Relaxed surfaces of Tc5Si3 (I4/mcm)

Miller indices refer to the conventional cell with roughly a = 9.4 Å, c = 4.8 Å. A slab's termination, or an adsorbate's site, needn't be the most stable one. Unless it was free, the lattice is the bulk crystal's, which may come from another functional.

A (101) slab (18 Si and 30 Tc atoms), relaxed in r2SCAN:
48
Lattice="7.0665 0 0 0.8195 7.0188 0 0 0 26.6472" pbc="T T F"
Tc 3.522 0.364 7.703
Si 1.109 1.139 7.764
Si 4.938 2.403 7.81
Si 7.594 4.665 7.813
Tc 5.144 4.859 7.925
Tc 2.564 3.139 8.081
Tc 5.96 0.147 8.219
Tc 2.511 5.792 8.695
Tc 6.921 2.696 9.425
Si 4.712 6.35 9.935
Tc 4.421 3.846 9.995
Si 0.419 0.399 10.087
Tc 2.677 1.448 10.098
Tc 6.969 5.288 10.227
Si 1.835 3.775 10.416
Tc 5.18 1.152 10.876
Tc 2.66 5.875 11.444
Si 6.067 3.279 11.862
Tc 0.919 1.798 12.133
Tc 3.52 3.138 12.235
Si 7.469 6.649 12.243
Tc 5.219 5.566 12.442
Si 3.085 0.612 12.68
Tc 0.925 4.3 13.035
Tc 5.322 1.26 13.612
Si 3.162 4.948 13.967
Tc 1.847 7.013 14.205
Tc 2.727 2.422 14.412
Si 6.664 5.93 14.404
Tc 5.328 3.762 14.514
Si 7.247 2.281 14.785
Tc 4.407 6.704 15.203
Tc 1.067 4.408 15.772
Si 4.412 1.786 16.231
Tc 6.344 0.272 16.42
Tc 3.57 4.112 16.549
Si 5.828 5.161 16.56
Tc 1.826 1.714 16.652
Si 2.355 6.229 16.712
Tc 6.393 2.864 17.223
Tc 4.555 6.787 17.952
Tc 7.354 5.413 18.428
Tc 3.683 2.421 18.566
Tc 1.103 0.701 18.723
Si 5.72 0.896 18.835
Si 1.309 3.157 18.838
Si 5.138 4.421 18.884
Tc 2.725 5.196 18.944

A (001) slab (30 Si and 50 Tc atoms), relaxed in r2SCAN with the first 20 atoms held:
80
Lattice="9.3962 0 0 0 9.3962 0 0 0 26.4719" pbc="T T F"
Si 0 0 12.033
Tc 4.698 0 12.033
Tc 0 4.698 12.033
Si 4.698 4.698 12.033
Tc 2.088 0.706 13.236
Si 6.296 1.598 13.236
Tc 8.69 2.088 13.236
Tc 3.992 2.61 13.236
Si 1.598 3.1 13.236
Tc 6.786 3.992 13.236
Tc 2.61 5.404 13.236
Si 7.798 6.296 13.236
Tc 5.404 6.786 13.236
Tc 0.706 7.308 13.236
Si 3.1 7.798 13.236
Tc 7.308 8.69 13.236
Si 0 0 14.439
Tc 4.698 0 14.439
Tc 0 4.698 14.439
Si 4.698 4.698 14.439
Tc 4.698 0 7.378
Tc 0 4.698 7.378
Si 6.357 1.659 8.16
Si 1.659 3.039 8.16
Si 7.738 6.357 8.16
Si 3.039 7.738 8.16
Tc 2.173 0.665 8.629
Tc 8.732 2.173 8.629
Tc 4.033 2.525 8.629
Tc 6.871 4.033 8.629
Tc 2.525 5.363 8.629
Tc 5.363 6.871 8.629
Tc 0.665 7.223 8.629
Tc 7.223 8.732 8.629
Si 0 0 9.412
Si 4.698 4.698 9.412
Tc 4.698 0 9.613
Tc 0 4.698 9.613
Tc 7.279 0.714 10.873
Si 3.094 1.604 10.869
Tc 0.714 2.117 10.873
Tc 5.412 2.581 10.873
Si 7.792 3.094 10.869
Tc 2.581 3.984 10.873
Tc 6.815 5.412 10.873
Si 1.604 6.302 10.869
Tc 3.984 6.815 10.873
Tc 8.682 7.279 10.873
Si 6.302 7.792 10.869
Tc 2.117 8.682 10.873
Tc 7.306 0.742 15.598
Tc 0.742 2.09 15.598
Tc 5.44 2.608 15.598
Tc 2.608 3.956 15.598
Tc 6.788 5.44 15.598
Tc 3.956 6.788 15.598
Tc 8.654 7.306 15.598
Tc 2.09 8.654 15.598
Si 3.151 1.547 15.702
Si 7.849 3.151 15.702
Si 1.547 6.245 15.702
Si 6.245 7.849 15.702
Si 0 0 16.817
Si 4.698 4.698 16.817
Tc 4.698 0 17.053
Tc 0 4.698 17.053
Tc 2.035 0.714 17.886
Si 6.279 1.581 17.933
Tc 8.682 2.035 17.886
Tc 3.984 2.663 17.886
Si 1.581 3.117 17.933
Tc 6.733 3.984 17.886
Tc 2.663 5.412 17.886
Si 7.816 6.279 17.933
Tc 5.412 6.733 17.886
Tc 0.714 7.361 17.886
Si 3.117 7.816 17.933
Tc 7.361 8.682 17.886
Si 0 0 19.184
Si 4.698 4.698 19.184

A (110) slab (24 Si and 40 Tc atoms), relaxed in r2SCAN:
64
Lattice="4.8128 0 0 0 13.2882 0 0 0 27.7282" pbc="T T F"
Si 1.203 0 7.405
Si 1.203 6.644 7.405
Si 4.68 3.322 8.268
Si 2.539 9.966 8.268
Tc 2.321 1.999 8.39
Tc 2.321 4.645 8.39
Tc 0.086 8.643 8.39
Tc 0.086 11.289 8.39
Tc 4.663 1.026 9.155
Tc 4.663 5.618 9.155
Tc 2.557 7.671 9.155
Tc 2.557 12.262 9.155
Tc 1.181 3.322 10.548
Tc 1.225 9.966 10.548
Si 2.364 1.071 10.57
Si 2.364 5.573 10.57
Si 0.042 7.715 10.57
Si 0.042 12.217 10.57
Tc 3.613 3.322 10.713
Tc 3.606 9.966 10.713
Tc 0.007 0.951 11.825
Tc 0.007 5.693 11.825
Tc 2.399 7.596 11.825
Tc 2.399 12.337 11.825
Si 0.052 3.322 12.838
Si 2.355 9.966 12.838
Tc 2.348 1.944 12.921
Tc 2.348 4.701 12.921
Tc 0.059 8.588 12.921
Tc 0.059 11.345 12.921
Si 3.61 0 13.835
Si 3.61 6.644 13.835
Si 1.203 0 13.894
Si 1.203 6.644 13.894
Tc 4.754 1.944 14.808
Tc 4.754 4.701 14.808
Tc 2.465 8.588 14.808
Tc 2.465 11.345 14.808
Si 2.458 3.322 14.89
Si 4.761 9.966 14.89
Tc 2.414 0.951 15.903
Tc 2.414 5.693 15.903
Tc 4.805 7.596 15.903
Tc 4.805 12.337 15.903
Tc 1.207 3.322 17.016
Tc 1.2 9.966 17.016
Si 4.771 1.071 17.158
Tc 3.587 3.322 17.18
Si 4.771 5.573 17.158
Si 2.448 7.715 17.158
Tc 3.632 9.966 17.18
Si 2.448 12.217 17.158
Tc 2.256 1.026 18.573
Tc 2.256 5.618 18.573
Tc 0.15 7.671 18.573
Tc 0.15 12.262 18.573
Tc 4.727 1.999 19.338
Tc 4.727 4.645 19.338
Tc 2.492 8.643 19.338
Tc 2.492 11.289 19.338
Si 2.274 3.322 19.46
Si 0.133 9.966 19.46
Si 3.61 0 20.324
Si 3.61 6.644 20.324

A (100) slab (18 Si and 30 Tc atoms), relaxed in r2SCAN:
48
Lattice="4.8128 0 0 0 9.3962 0 0 0 29.0569" pbc="T T F"
Tc 2.406 0.72 7.692
Tc 0 8.676 7.692
Si 0 1.662 8.175
Si 2.406 7.734 8.175
Tc 2.406 2.571 9.195
Tc 0 6.825 9.195
Si 1.203 4.698 9.624
Si 3.61 4.698 9.624
Tc 1.203 0 9.963
Tc 3.61 0 9.963
Tc 0 2.627 10.471
Tc 2.406 6.769 10.471
Si 2.406 1.611 11.49
Si 0 7.786 11.49
Tc 2.406 4.034 11.854
Tc 0 5.362 11.854
Tc 0 0.768 12.461
Tc 2.406 8.629 12.461
Si 0 3.126 12.926
Si 2.406 6.27 12.926
Tc 2.406 2.107 13.805
Tc 0 7.289 13.805
Si 1.203 0 14.528
Si 3.61 0 14.528
Tc 1.203 4.698 14.528
Tc 3.61 4.698 14.528
Tc 0 2.107 15.251
Tc 2.406 7.289 15.251
Si 2.406 3.126 16.131
Si 0 6.27 16.131
Tc 2.406 0.768 16.596
Tc 0 8.629 16.596
Tc 0 4.034 17.202
Tc 2.406 5.362 17.202
Si 0 1.611 17.567
Si 2.406 7.786 17.567
Tc 2.406 2.627 18.586
Tc 0 6.769 18.586
Tc 1.203 0 19.094
Tc 3.61 0 19.094
Si 1.203 4.698 19.433
Si 3.61 4.698 19.433
Tc 0 2.571 19.862
Tc 2.406 6.825 19.862
Si 2.406 1.662 20.882
Si 0 7.734 20.882
Tc 0 0.72 21.365
Tc 2.406 8.676 21.365

A (211) slab (24 Si and 40 Tc atoms), relaxed in r2SCAN:
64
Lattice="7.0665 0 0 -2.4584 9.4982 0 0 0 27.1657" pbc="T T F"
Si 3.028 4.78 7.398
Tc 0.842 3.709 7.708
Si 5.868 2.27 7.901
Si -1.069 7.055 7.975
Tc 3.457 2.01 8.116
Tc 5.251 4.76 8.474
Tc 1.128 6.126 8.652
Tc 0.163 9.139 8.747
Tc 3.506 6.694 9.111
Tc 0.831 1.682 9.197
Tc 5.175 0.234 9.351
Si -2.141 8.706 9.357
Tc 2.779 3.765 9.637
Si 0.144 4.257 9.97
Tc 5.328 2.761 10.35
Si 1.468 7.973 10.446
Si 3.091 1.533 10.516
Tc -0.742 6.769 10.539
Si 4.441 5.251 10.899
Si 6.679 0.779 11.188
Tc 1.916 5.518 11.203
Tc 3.698 7.86 11.583
Tc -0.627 9.271 11.555
Tc 1.02 2.759 11.759
Tc 4.408 0.443 12.2
Tc -0.722 4.857 12.403
Tc 3.58 3.464 12.459
Si 5.828 2.42 12.783
Tc 1.099 7.139 12.826
Si -1.458 7.432 13.055
Tc 3.68 6.016 13.548
Tc 0.109 0.452 13.618
Si 2.295 1.711 13.562
Si 1.494 4.757 13.603
Si 2.788 8.534 14.111
Tc 0.231 8.827 14.339
Si 5.027 4.047 14.383
Tc 0.209 3.003 14.707
Tc 4.511 1.611 14.763
Tc -0.619 6.024 14.966
Tc 2.769 3.709 15.406
Tc 1.958 6.694 15.611
Tc 4.699 8.106 15.583
Tc 1.873 0.949 15.962
Si 4.176 5.688 15.978
Si 6.414 1.216 16.267
Si 0.698 4.934 16.65
Tc 2.072 9.197 16.626
Si -0.138 7.993 16.72
Tc 5.527 3.707 16.816
Si 3.645 2.211 17.196
Tc 1.01 2.702 17.529
Tc -1.387 6.234 17.815
Si 3.471 7.259 17.808
Tc 2.958 4.785 17.969
Tc -2.176 9.272 18.055
Tc 1.167 6.826 18.419
Tc 2.661 0.342 18.513
Tc 5.604 1.708 18.692
Tc 0.331 4.457 19.049
Si 2.399 8.911 19.19
Si 4.987 4.197 19.264
Tc 2.946 2.759 19.457
Si 0.761 1.687 19.768

A (112) slab (30 Si and 50 Tc atoms), relaxed in r2SCAN with the first 30 atoms held:
80
Lattice="7.0665 0 0 0 13.2882 0 0 0 25.4419" pbc="T T F"
Si 6.657 0 10.976
Si 3.124 1.062 10.976
Si 3.124 5.582 10.976
Si 6.657 6.644 10.976
Tc 4.39 7.621 11.434
Tc 4.39 12.311 11.434
Si 5.248 9.966 11.745
Tc 5.328 1.975 11.774
Tc 5.328 4.669 11.774
Tc 2.714 3.322 12.107
Tc 2.714 9.966 12.107
Tc 0.099 8.619 12.44
Tc 0.099 11.313 12.44
Si 0.179 3.322 12.469
Tc 1.038 0.977 12.78
Tc 1.038 5.667 12.78
Si 5.837 0 13.238
Si 5.837 6.644 13.238
Si 2.304 7.706 13.238
Si 2.304 12.226 13.238
Tc 3.57 0.977 13.697
Tc 3.57 5.667 13.697
Si 4.429 3.322 14.008
Tc 4.509 8.619 14.037
Tc 4.509 11.313 14.037
Tc 1.894 3.322 14.369
Tc 1.894 9.966 14.369
Tc 6.346 1.975 14.702
Tc 6.346 4.669 14.702
Si 6.426 9.966 14.731
Si 2.252 3.322 7.34
Si 6.811 9.966 7.537
Tc 4.653 3.322 7.647
Tc 4.37 9.966 7.596
Tc 0.061 2.173 7.685
Tc 0.061 4.472 7.685
Tc 1.775 8.692 8.164
Tc 1.775 11.24 8.164
Tc 2.604 1.054 8.45
Tc 2.604 5.59 8.45
Si 0.389 6.738 8.521
Si 0.389 13.194 8.521
Si 3.971 7.666 8.562
Si 3.971 12.266 8.562
Tc 5.231 0.998 9.175
Tc 5.231 5.646 9.175
Tc 6.127 8.578 9.555
Tc 6.127 11.355 9.555
Tc 3.53 3.322 9.731
Si 6.058 3.322 9.739
Tc 3.623 9.966 9.813
Si 0.971 9.966 10.25
Tc 0.942 1.998 10.255
Tc 0.942 4.646 10.255
Tc 1.856 7.642 10.556
Tc 1.856 12.29 10.556
Tc 0.227 7.596 15.015
Tc 0.227 12.336 15.015
Si 4.985 0.007 15.507
Si 1.505 1.09 15.456
Si 1.505 5.554 15.456
Si 4.985 6.637 15.507
Tc 2.772 7.62 15.881
Tc 2.772 12.312 15.881
Tc 3.788 2.032 16.225
Tc 3.788 4.612 16.225
Si 3.559 9.966 16.326
Tc 1.034 9.966 16.694
Tc 1.193 3.322 16.818
Tc 5.554 8.573 16.794
Tc 5.554 11.36 16.794
Si 5.784 3.322 16.98
Tc 6.512 0.921 17.128
Tc 6.512 5.723 17.128
Si 0.785 7.738 17.57
Si 0.785 12.194 17.57
Si 4.218 0.003 17.84
Tc 1.998 1.051 17.847
Tc 1.998 5.594 17.847
Si 4.218 6.642 17.84

A (321) slab (30 Si and 50 Tc atoms), relaxed in r2SCAN:
80
Lattice="7.0665 0 0 2.9692 13.1196 0 0 0 25.2119" pbc="T T F"
Si 3.074 3.938 7.39
Si 5.979 6.178 7.404
Si 4.782 13.115 7.605
Tc 7.281 8.256 7.714
Tc 0.936 2.805 7.824
Tc 5.495 10.623 7.85
Tc 7.386 12.615 7.78
Si 4.935 8.185 8.239
Tc 2.734 9.19 8.168
Si 6.015 1.495 8.328
Tc 8.174 5.391 8.271
Tc 5.295 4.073 8.431
Tc 3.549 1.581 8.46
Tc 2.78 11.97 8.459
Tc 3.545 6.153 8.598
Si 7.8 10.462 8.62
Si 8.574 7.685 9.568
Tc 2.781 3.507 9.841
Si 4.217 10.159 9.755
Tc 0.962 1.3 9.889
Tc 6.314 6.602 9.942
Tc 5.63 12.321 9.871
Si 7.232 3.938 9.953
Tc 6.454 9.244 10.29
Tc 8.146 13.083 10.3
Tc 5.327 2.596 10.695
Si 4.436 5.242 10.673
Tc 3.693 7.919 10.697
Tc 8.964 10.104 10.772
Si 3.332 12.147 10.848
Tc 1.872 5.544 10.893
Si 3.12 1.499 11.127
Si 6.909 11.614 11.82
Si 6.689 0.972 12.056
Tc 1.003 3.021 12.108
Tc 8.181 7.523 12.084
Tc 6.326 5.201 12.223
Si 5.619 7.84 12.222
Tc 4.676 10.465 12.175
Tc 1.84 0.046 12.622
Tc 3.588 3.856 12.59
Tc 3.72 6.556 13.037
Si 2.778 9.182 12.99
Tc 9.137 11.821 12.989
Tc 4.425 0.881 13.104
Tc 7.282 9.499 13.128
Si 5.805 2.93 13.156
Si 1.487 5.407 13.391
Si 2.308 2.403 14.085
Tc 6.525 11.477 14.319
Si 5.064 4.875 14.364
Tc 6.499 6.918 14.44
Tc 7.167 1.306 14.517
Tc 4.704 9.103 14.514
Si 3.96 11.779 14.539
Tc 7.317 3.939 14.912
Tc 1.942 7.777 14.922
Tc 4.466 2.602 15.323
Tc 2.767 4.7 15.341
Tc 9.149 10.419 15.27
Si 8.231 13.083 15.259
Tc 2.647 0.395 15.371
Si 4.179 6.862 15.457
Si 6.889 9.337 15.644
Si 7.663 6.559 16.592
Tc 4.852 10.869 16.614
Tc 1.878 2.321 16.751
Tc 5.617 5.051 16.753
Tc 3.101 12.949 16.781
Si 6.479 2.406 16.884
Tc 7.29 11.631 16.941
Tc 5.663 7.831 17.044
Si 3.462 8.836 16.972
Tc 4.492 1.097 17.388
Tc 1.011 4.407 17.431
Tc 2.901 6.399 17.362
Tc 8.182 8.765 17.498
Si 3.614 3.906 17.607
Si 9.485 10.843 17.807
Si 5.323 13.083 17.822

A (111) slab (36 Si and 60 Tc atoms), relaxed in r2SCAN:
96
Lattice="10.557 0 0 -2.1941 10.3265 0 0 0 26.1329" pbc="T T F"
Si 7.661 0.981 7.463
Si 3.94 1.042 7.916
Si 4.823 4.82 7.976
Si -1.694 9.771 8.002
Tc 9.937 1.64 8.147
Tc -0.53 4.642 8.211
Tc 2.414 5.327 8.204
Tc 7.238 5.413 8.165
Tc 8.763 7.308 8.159
Tc 3.775 9.731 8.199
Si 1.325 3.16 8.434
Tc 5.736 2.571 8.494
Si 8.106 3.2 8.574
Tc 0.661 9.313 8.598
Si 0.502 6.822 8.696
Tc 4.705 7.296 8.792
Tc 6.476 9.335 8.757
Tc 1.897 1.095 9.693
Tc 3.463 3.067 9.714
Si 6.895 7.223 9.872
Tc 2.365 7.824 9.875
Tc 7.612 1.196 9.951
Tc 4.845 0.362 10.124
Si 10.079 0.429 10.139
Si 3.676 5.549 10.138
Tc 9.085 5.511 10.237
Tc 6.057 4.923 10.372
Tc -1.584 8.53 10.394
Tc -0.484 2.955 10.523
Tc 1.186 5.029 10.531
Si 4.52 9.169 10.541
Si 5.608 2.626 11.063
Si 0.559 9.471 11.132
Tc 4.91 7.051 11.707
Tc 6.652 9.227 11.705
Si 1.583 2.983 11.836
Tc 7.74 3.571 11.888
Tc 0.106 7.173 11.914
Tc 3.646 1.332 12.077
Si 8.932 1.355 12.088
Si 2.508 6.48 12.068
Tc 7.805 6.498 12.075
Tc 0.814 0.648 12.236
Tc 3.702 4.246 12.239
Tc 2.602 8.927 12.447
Tc 6.526 0.766 12.502
Si -0.818 4.935 12.616
Si 5.839 5.169 13.062
Si 8.693 8.711 13.071
Si 4.793 8.945 13.517
Tc -0.357 2.788 13.631
Tc 1.373 4.953 13.686
Tc 5.355 2.905 13.897
Tc 0.273 9.634 13.894
Si 7.794 2.199 14.045
Tc 2.522 2.222 14.056
Si 1.467 7.4 14.065
Tc 6.727 7.383 14.058
Tc 3.869 6.707 14.219
Tc 6.792 10.31 14.244
Si 4.586 0.571 14.297
Tc 7.88 4.653 14.428
Tc -0.936 6.829 14.426
Si 3.416 4.41 15.001
Si 0.561 0.927 15.07
Tc 6.653 0.599 15.61
Si -0.545 4.711 15.592
Tc 2.789 8.852 15.602
Tc 5.559 5.35 15.739
Tc 8.475 8.957 15.761
Tc 5.447 8.369 15.896
Si 6.647 3.124 15.994
Tc 1.324 3.191 16.009
Si 0.299 8.331 15.995
Tc 9.114 2.358 16.182
Tc 1.61 6.056 16.258
Si 7.637 6.657 16.261
Tc 2.706 0.487 16.419
Tc 4.272 2.459 16.44
Tc -0.73 6.585 17.341
Tc 8.056 4.545 17.376
Si 3.473 7.059 17.437
Tc 3.313 4.567 17.535
Si 8.62 0.354 17.559
Tc 0.433 0.982 17.639
Si 4.844 0.394 17.699
Tc 0.2 4.149 17.934
Tc 1.561 8.553 17.929
Tc 4.505 9.238 17.922
Tc 6.789 1.914 17.986
Tc 5.769 6.572 17.974
Tc 7.294 8.467 17.968
Si 5.669 4.109 18.131
Si 2.229 2.512 18.217
Si -0.849 9.06 18.157
Si 9.065 2.573 18.67
